Relaxed structures: MgCl2 on GaS

In the stack, the two sheets are strained by up to about 3% to share a cell.

The stack (Cl14Ga14Mg7S14), relaxed in r2SCAN+rVV10:
49
Lattice="9.5178 0 0 -4.7589 8.2426 0 0 0 24.7807" pbc="T T F"
S 4.077 0.786 7.009
S 0.677 1.965 7.012
S 6.799 3.137 7.009
S 3.401 4.318 7.008
S 0 5.494 7.01
S -3.396 6.673 7.014
S 2.717 7.846 7.013
Ga 9.517 0 8.076
Ga 6.116 1.174 8.077
Ga 2.717 2.358 8.077
Ga -0.687 3.536 8.078
Ga 5.442 4.708 8.076
Ga 2.04 5.878 8.078
Ga -1.352 7.069 8.078
Ga 9.515 0 10.512
Ga 6.117 1.175 10.517
Ga 2.717 2.358 10.516
Ga -0.69 3.538 10.516
Ga 5.442 4.706 10.515
Ga 2.039 5.875 10.515
Ga -1.347 7.071 10.514
S 4.076 0.789 11.588
S 0.672 1.966 11.576
S 6.8 3.137 11.589
S 3.403 4.316 11.587
S 0.001 5.496 11.589
S -3.393 6.675 11.565
S 2.717 7.84 11.576
Cl 7.782 0.576 15.031
Cl 1.677 1.733 15.035
Cl 5.064 2.912 15.02
Cl -1.05 4.1 15.023
Cl 2.352 5.277 15.025
Cl 5.744 6.446 15.044
Cl -0.367 7.622 15.016
Mg 0.289 0.168 16.408
Mg 3.711 1.33 16.409
Mg 7.097 2.547 16.407
Mg 0.996 3.707 16.406
Mg 4.411 4.866 16.421
Mg -1.719 6.087 16.41
Mg 1.67 7.23 16.4
Cl 5.75 0.952 17.788
Cl -0.371 2.135 17.788
Cl 3.032 3.31 17.789
Cl 6.436 4.493 17.797
Cl 0.309 5.665 17.79
Cl 3.705 6.839 17.792
Cl -2.414 8.019 17.794
